Relaxed structures: Mg3Sr on amorphous HfO2

The learned potential PET-MAD made the oxide and the electrode by melting and quenching. DFT then relaxed the atoms toward forces of 0.1 eV/Å.

A periodic stack of oxide and electrode (Hf42Mg29O84Sr10), relaxed in r2SCAN:
165
Lattice="10.5 0 0 0 10.5 0 0 0 26.0871" pbc="T T T"
O 7.059 0.835 0.1
Hf 8.412 5.404 0.142
O 9.838 0.155 0.15
Hf 3.134 1.722 0.35
O 4.111 3.551 0.25
O 1.596 5.9 0.314
Hf 6.449 2.817 0.783
O 8.431 3.424 0.849
Hf 5.609 10.213 0.95
O 4.368 8.551 1.008
Hf 5.768 6.79 1.117
O 1.617 8.393 1.1
O 7.022 8.706 1.211
O 9.916 5.397 1.43
O 3.862 6.142 1.356
O 9.648 8.18 1.385
O 2.306 0.372 1.64
O 4.887 1.59 1.68
Hf 0.065 3.485 1.671
Hf 0.31 9.949 1.784
O 2.151 2.927 1.863
O 7.542 6.157 1.991
Hf 0.705 6.816 2.163
O 5.665 4.254 2.276
O 0.005 1.564 2.441
Hf 3.615 4.397 2.35
O 7.145 2.181 2.777
O 8.884 10.072 2.803
Hf 8.115 8.085 2.891
O 5.593 10.087 2.978
O 1.174 4.87 3.1
O 5.569 7.487 3.219
Hf 3.897 8.764 3.172
Hf 2.1 1.408 3.489
Hf 7.301 4.425 3.502
O 2.313 7.438 3.463
O 9.236 3.555 3.692
O 9.803 7.17 3.733
Hf 8.813 1.324 3.758
O 1.031 10.005 3.767
Hf 5.446 1.456 3.926
O 3.715 2.758 3.875
O 3.75 5.303 4.108
O 3.575 0.147 4.211
O 7.474 6.067 4.586
O 6.078 3.576 4.826
O 7.759 8.572 4.813
O 1.03 2.347 4.874
Hf 0.474 4.198 4.887
O 7.153 0.923 4.966
O 4.033 8.332 5.197
O 9.551 0.443 5.446
Hf 2.774 6.676 5.392
Hf 6.017 7.431 5.458
Hf 4.271 3.932 5.645
Hf 0.543 9.505 5.666
Hf 9.054 6.98 5.766
O 0.923 7.468 5.862
O 4.67 1.637 6.028
O 2.107 4.79 6.005
O 9.8 5.16 6.188
O 4.799 5.911 6.227
O 5.945 9.357 6.404
Hf 4.073 10.201 6.425
Hf 7.857 10.163 6.412
O 1.983 10.337 6.648
O 9.412 8.788 6.781
O 7.368 6.984 6.925
Mg 5.467 2.16 7.853
Sr 0.765 5.523 8.129
Sr 6.096 5.633 8.41
Mg 3.233 7.986 8.828
Sr 1.47 0.827 8.873
Mg 8.305 1.795 8.914
Mg 3.388 3.791 9.614
Mg 4.886 10.373 9.613
Sr 8.575 9.034 10.296
Mg 5.999 2.573 10.85
Mg 0.627 3.492 11.032
Mg 2.204 6.391 11.21
Mg 5.291 7.663 11.26
Mg 2.676 9.435 11.672
Mg 8.565 1.761 12.026
Sr 8.157 5.264 12.137
Mg 3.386 1.946 12.22
Mg 4.542 4.784 12.465
Mg 5.608 0.004 12.673
Mg 0.655 1.188 13.213
Mg 1.738 4.506 13.679
Mg 6.337 2.753 13.899
Mg 3.663 7.491 13.883
Sr 0.12 8.024 14.025
Mg 6.86 8.115 14.109
Mg 2.93 10.342 14.517
Mg 9.518 3.361 14.683
Mg 8.416 0.448 14.801
Mg 3.56 2.749 15.294
Mg 5.232 5.385 15.457
Mg 5.565 0.414 15.692
Mg 8.228 6.049 16.119
Mg 0.582 1.43 16.566
Mg 2.388 8.372 16.731
Sr 1.071 5.106 17.373
Sr 7.249 2.986 17.566
Mg 3.231 0.615 17.665
Sr 5.711 8.316 17.867
Sr 10.039 9.097 18.802
O 10.343 6.5 19.203
O 7.84 8.096 19.229
Hf 8.25 6.076 19.388
O 7.172 4.339 19.47
O 3.16 1.11 19.551
Hf 1.357 2.055 19.971
O 5.494 9.633 20.033
O 1.617 4.046 20.115
O 10.036 1.615 20.532
O 6.641 6.502 20.739
Hf 4.527 0.661 20.929
Hf 0.758 5.874 20.889
O 4.727 3.053 20.97
Hf 6.958 8.636 20.993
O 8.862 9.747 21.137
O 9.217 5.419 21.169
Hf 6.273 4.439 21.28
O 2.787 6.022 21.345
O 3.061 9.644 21.631
Hf 8.644 1.238 21.929
O 2.254 1.991 21.859
O 7.67 3.099 21.872
Hf 3.063 3.937 21.919
O 0.795 7.722 21.861
O 6.662 0.497 21.991
O 5.137 7.956 22.433
Hf 3.116 7.728 22.463
O 0.722 4.71 22.646
O 4.748 4.906 22.677
O 7.965 7.991 22.707
Hf 9.883 8.838 22.743
Hf 9.017 4.424 22.87
O 4.423 0.96 22.975
O 0.45 0.082 23.09
Hf 2.573 0.224 23.316
O 9.643 2.551 23.301
O 7.159 5.293 23.297
Hf 6.452 7.224 23.791
O 8.488 0.326 23.916
O 2.925 3.805 24.017
Hf 6.157 0.715 24.072
O 2.372 6.506 24.062
O 2.841 8.915 24.217
Hf 4.922 4.421 24.638
Hf 1.255 4.88 24.643
O 9.662 5.219 24.644
O 9.812 8.392 24.627
Hf 10.348 1.338 24.706
O 6.079 2.719 24.665
O 6.444 9.255 24.713
O 1.855 1.158 24.97
O 4.875 6.614 25.11
O 4.46 0.513 25.477
O 7.58 7.124 25.527
Hf 8.372 9.205 25.676
O 0.478 3.139 25.791
Hf 2.893 7.447 25.859
O 6.413 4.851 26.076

A periodic stack of oxide and electrode (Hf42Mg29O84Sr10), relaxed in r2SCAN:
165
Lattice="10.5 0 0 0 10.5 0 0 0 25.5051" pbc="T T T"
O 4.974 3.799 0.177
O 2.582 4.768 0.191
O 0.544 9.4 0.177
O 7.276 9.598 0.415
Hf 0.9 0.874 0.502
O 2.979 7.725 0.476
O 9.14 7.725 0.475
O 9.154 0.881 0.618
Hf 0.492 4.548 0.653
O 6.441 5.761 0.663
Hf 4.311 5.903 0.663
Hf 7.152 7.657 0.921
Hf 3.38 3.062 1.222
Hf 0.974 7.695 1.22
Hf 7.531 4.125 1.313
O 4.986 0.875 1.373
Hf 3.962 9.319 1.729
O 2.228 10.322 1.826
O 9.438 3.579 2.025
O 5.243 7.592 1.967
O 7.051 2.335 2.134
O 1.55 3.455 2.1
O 4.048 4.86 2.349
O 0.344 6.004 2.315
O 0.362 1.169 2.499
Hf 8.859 1.399 2.688
O 10.41 8.65 2.72
O 7.826 7.497 2.839
O 2.538 8.075 3.008
O 3.852 2.383 3.103
O 7.126 4.926 3.152
O 7.396 0.115 3.266
Hf 5.644 1.352 3.322
O 4.513 10.072 3.508
Hf 1.025 10.072 3.597
Hf 0.33 3.821 3.773
Hf 6.2 6.726 3.909
Hf 9.622 7.104 3.897
O 9.019 2.673 4.31
Hf 3.889 4.071 4.273
O 9.692 0.146 4.53
O 2.003 4.925 4.467
O 5.832 3.156 4.613
O 9.552 5.193 4.573
Hf 2.496 6.937 4.648
O 4.45 5.99 4.689
O 0.73 7.707 5.042
Hf 7.687 4.164 5.128
O 5.983 8.448 5.079
Hf 7.648 9.73 5.104
O 2.306 10.448 5.123
O 0.875 2.432 5.183
O 5.909 0.602 5.327
O 8.694 8.095 5.346
O 6.993 5.959 5.549
Hf 4.258 9.716 5.513
O 3.608 2.957 5.947
O 3.438 7.987 6.036
Hf 9.464 1.685 6.179
O 7.575 2.459 6.364
Hf 2.162 1.595 6.54
Hf 5.471 2.234 6.583
O 8.369 10.485 6.822
O 3.969 0.609 6.996
Sr 10.321 8.748 7.102
Sr 5.334 6.607 7.202
O 0.49 0.712 7.318
Mg 10.193 4.248 8.022
Mg 7.408 0.266 8.583
Mg 4.553 0.673 8.979
Mg 2.966 3.418 9.046
Mg 1.866 6.283 8.984
Mg 6.599 3.647 9.081
Mg 0.293 1.333 9.29
Mg 8.934 6.375 9.946
Mg 4.014 8.466 10.145
Mg 0.767 8.572 10.591
Mg 4.34 5.581 10.816
Mg 8.331 9.289 11.016
Mg 2.642 0.576 11.248
Mg 8.045 1.709 11.457
Mg 4.881 2.772 11.502
Sr 0.773 4.037 12
Mg 7.355 4.564 12.139
Mg 5.54 10.387 12.142
Mg 6.201 7.463 12.281
Mg 0.12 0.302 12.612
Mg 9.252 7.115 13.103
Sr 2.757 8.008 13.402
Mg 4.68 4.926 13.838
Mg 3.218 1.874 13.902
Mg 6.368 2.194 14.014
Mg 7.918 9.861 14.069
Mg 9.343 2.282 14.607
Mg 7.696 4.689 15.349
Mg 6.346 7.377 15.326
Mg 4.98 10.179 15.357
Mg 1.205 4.015 15.782
Sr 1.373 0.346 16.356
Sr 9.966 7.024 16.701
Sr 4.56 3.267 17.094
Sr 3.382 7.589 17.291
Sr 6.881 9.186 18.317
Sr 9.356 2.522 18.406
O 3.7 5.327 18.397
O 1.251 6.885 18.633
O 0.809 0.448 18.732
Hf 1.797 4.98 18.848
O 9.195 8.206 18.871
O 3.707 2.555 19.302
Hf 0.636 8.919 19.253
O 4.829 7.894 19.423
O 0.963 3.123 19.56
Hf 5.146 5.801 19.739
O 6.055 3.895 19.762
Hf 2.212 1.386 19.943
Hf 5.466 1.859 20.193
O 7.863 1.772 20.261
O 9.348 4.703 20.27
O 6.11 10.344 20.478
O 6.987 6.131 20.564
Hf 8.969 6.982 20.572
Hf 4.241 9.396 20.647
O 2.136 9.578 20.674
O 1.952 5.078 20.91
O 0.235 7.77 21.009
Hf 7.566 4.047 21.25
O 9.892 10.243 21.199
O 3.874 0.968 21.388
Hf 7.971 0.076 21.506
Hf 0.364 3.788 21.502
O 4.445 6.013 21.517
O 7.707 8.417 21.451
O 1.489 2.048 21.854
O 6.244 2.538 22
O 8.71 6.021 22.376
Hf 0.787 9.251 22.403
O 9.109 3.068 22.45
Hf 6.394 6.977 22.521
O 4.972 8.572 22.454
Hf 2.716 5.535 22.749
O 6.543 4.907 22.873
O 2.126 7.514 22.942
O 3.622 3.614 23.104
Hf 2.977 1.577 23.214
O 0.867 4.777 23.156
O 2.492 10.064 23.416
O 9.853 8.359 23.481
O 7.866 0.338 23.557
Hf 5.545 3.416 23.734
O 10.431 0.529 23.933
O 4.909 1.4 23.917
Hf 3.619 8.4 23.999
O 4.404 6.439 24.102
Hf 9.106 2.148 24.219
Hf 9.319 6.462 24.204
O 7.337 7.376 24.255
O 7.191 2.57 24.948
Hf 9.124 9.585 24.918
O 0.226 2.767 25.193
O 0.617 6.395 25.215
Hf 6.117 0.624 25.278
O 2.607 1.752 25.299
O 8.937 4.793 25.328
O 4.778 9.469 25.288

A periodic stack of oxide and electrode (Hf42Mg29O84Sr10), relaxed in r2SCAN:
165
Lattice="10.5 0 0 0 10.5 0 0 0 26.0203" pbc="T T T"
Hf 5.877 1.619 0.048
Hf 8.626 9.46 0.208
O 2.246 0.312 0.323
Hf 5.875 6.64 0.537
O 10.112 8.109 0.61
O 4.767 0.019 0.817
O 2.306 2.868 0.999
O 2.194 5.431 0.969
O 7.088 8.42 1.112
O 2.06 8.014 1.219
O 7.341 0.651 1.252
O 7.471 5.561 1.323
O 10.101 5.119 1.377
O 4.54 7.998 1.55
O 4.918 2.503 1.68
O 0.001 2.226 1.785
O 9.577 10.152 1.977
Hf 3.247 1.099 2.063
O 4.841 5.505 2.066
Hf 1.083 4.008 2.311
Hf 3.196 6.722 2.49
Hf 0.412 8.687 2.521
Hf 6.156 9.655 2.497
Hf 8.737 1.425 2.643
O 7.719 3.232 2.578
O 1.812 10.235 2.839
Hf 5.827 3.919 2.893
Hf 8.629 5.414 3.017
O 4.487 0.03 3.353
O 9.165 7.287 3.446
O 1.352 7.109 3.471
O 2.336 2.187 3.606
O 2.482 4.873 3.61
O 7.459 0.273 3.779
O 10.11 4.199 3.827
O 6.798 5.436 3.975
O 6.056 8.462 4.104
O 3.75 7.382 4.341
O 9.733 1.434 4.529
O 4.943 3.246 4.533
O 0.043 9.354 4.499
Hf 1.248 0.489 4.632
Hf 4.641 9.612 5.25
Hf 2.92 3.495 5.254
Hf 2.018 6.446 5.288
Hf 5.63 6.568 5.384
Hf 9.235 7.957 5.395
O 7.784 2.834 5.64
Hf 7.941 0.759 5.749
Hf 10.101 3.235 5.676
O 2.763 10.249 5.728
O 5.816 0.61 5.89
O 1.359 2.142 5.935
O 3.723 5.444 5.903
O 1.242 4.639 5.971
O 7.596 6.96 6.156
O 0.301 7.107 6.211
O 8.515 9.512 6.438
Hf 5.892 2.891 6.451
O 5.084 8.124 6.581
O 6.042 4.891 6.735
O 3.872 2.887 6.943
Mg 7.929 5.229 7.235
Mg 0.244 5.559 7.585
Sr 2.54 1.077 7.928
Sr 6.921 8.623 8.06
Sr 4.064 5.094 8.369
Mg 9.532 2.634 8.705
Mg 6.832 1.473 9.145
Mg 1.574 7.734 9.151
Mg 9.943 10.004 10.142
Mg 7.197 4.172 10.345
Mg 8.955 6.852 10.312
Mg 0.893 4.874 10.354
Mg 4.548 2.441 11.096
Mg 2.772 9.76 11.234
Mg 1.432 2.112 11.289
Mg 8.909 2.01 11.812
Sr 6.52 9.911 12.115
Mg 0.741 7.457 12.195
Mg 6.376 6.386 12.261
Mg 9.609 4.795 12.816
Mg 0.234 10.246 13.08
Sr 2.863 4.971 13.274
Mg 3.268 1.208 13.579
Mg 0.568 2.496 14.151
Mg 2.739 8.678 14.205
Sr 6.338 3.568 14.31
Sr 8.788 7.64 14.739
Mg 8.468 0.951 14.829
Mg 5.542 0.238 15.311
Mg 5.281 7.253 15.598
Mg 9.548 3.992 16.083
Mg 0.555 10.361 16.238
Mg 2.679 2.453 16.552
Sr 1.558 6.511 16.995
Mg 3.481 9.792 17.153
Mg 8.632 6.104 17.975
Sr 7.516 9.83 17.959
Sr 5.466 4.229 18.333
Mg 0.123 2.162 18.499
O 3.117 9.233 19.075
Hf 1.058 9.51 19.106
O 0.837 7.453 19.206
O 4.817 0.912 19.733
O 1.406 0.99 19.823
O 3.655 3.948 19.999
O 8.813 5.513 19.977
O 5.278 6.096 19.968
O 6.485 8.675 19.997
O 7.614 0.576 20.052
O 6.919 3.353 20.138
Hf 3.155 2.036 20.222
O 9.809 2.615 20.285
Hf 7.04 6.768 20.528
Hf 4.541 9.367 20.463
O 10.018 9.923 20.463
Hf 0.116 6.635 20.881
Hf 6.233 1.684 21.031
Hf 3.766 5.615 21.198
Hf 8.543 3.873 21.26
Hf 8.094 9.631 21.324
O 1.717 5.356 21.44
O 8.86 7.636 21.461
Hf 0.138 1.139 21.56
O 3.686 7.817 21.627
O 3.243 10.429 21.622
O 1.874 2.532 21.868
O 4.423 2.177 21.959
O 6.092 10.31 22.068
O 7.175 5.387 22.173
O 0.833 7.938 22.151
O 9.867 5.287 22.365
O 6.694 7.857 22.47
O 8.875 0.478 22.596
O 7.109 2.707 22.697
O 9.906 2.76 22.771
O 4.515 4.883 22.787
Hf 2.33 8.922 22.835
Hf 0.986 4.106 22.941
O 1.336 0.242 23.143
Hf 3.21 1.366 23.316
Hf 8.376 6.665 23.391
Hf 6.181 4.367 23.822
Hf 6.132 9.21 23.844
Hf 8.51 1.961 24.109
O 3.949 10.042 24.11
O 1.893 2.651 24.428
O 1.808 5.212 24.463
O 8.078 8.54 24.457
O 6.884 0.463 24.692
O 2.14 8.047 24.701
O 4.458 2.453 24.774
O 7.051 5.987 24.861
O 9.762 6.191 24.876
O 5.101 8.008 25.119
O 9.622 0.572 25.334
O 9.864 3.149 25.331
O 7.149 3.15 25.447
Hf 3.134 4.069 25.543
O 4.857 5.054 25.492
Hf 8.659 4.719 25.799
Hf 0.995 6.752 25.802
Hf 0.708 1.666 25.945
Hf 3.497 9.06 26.005
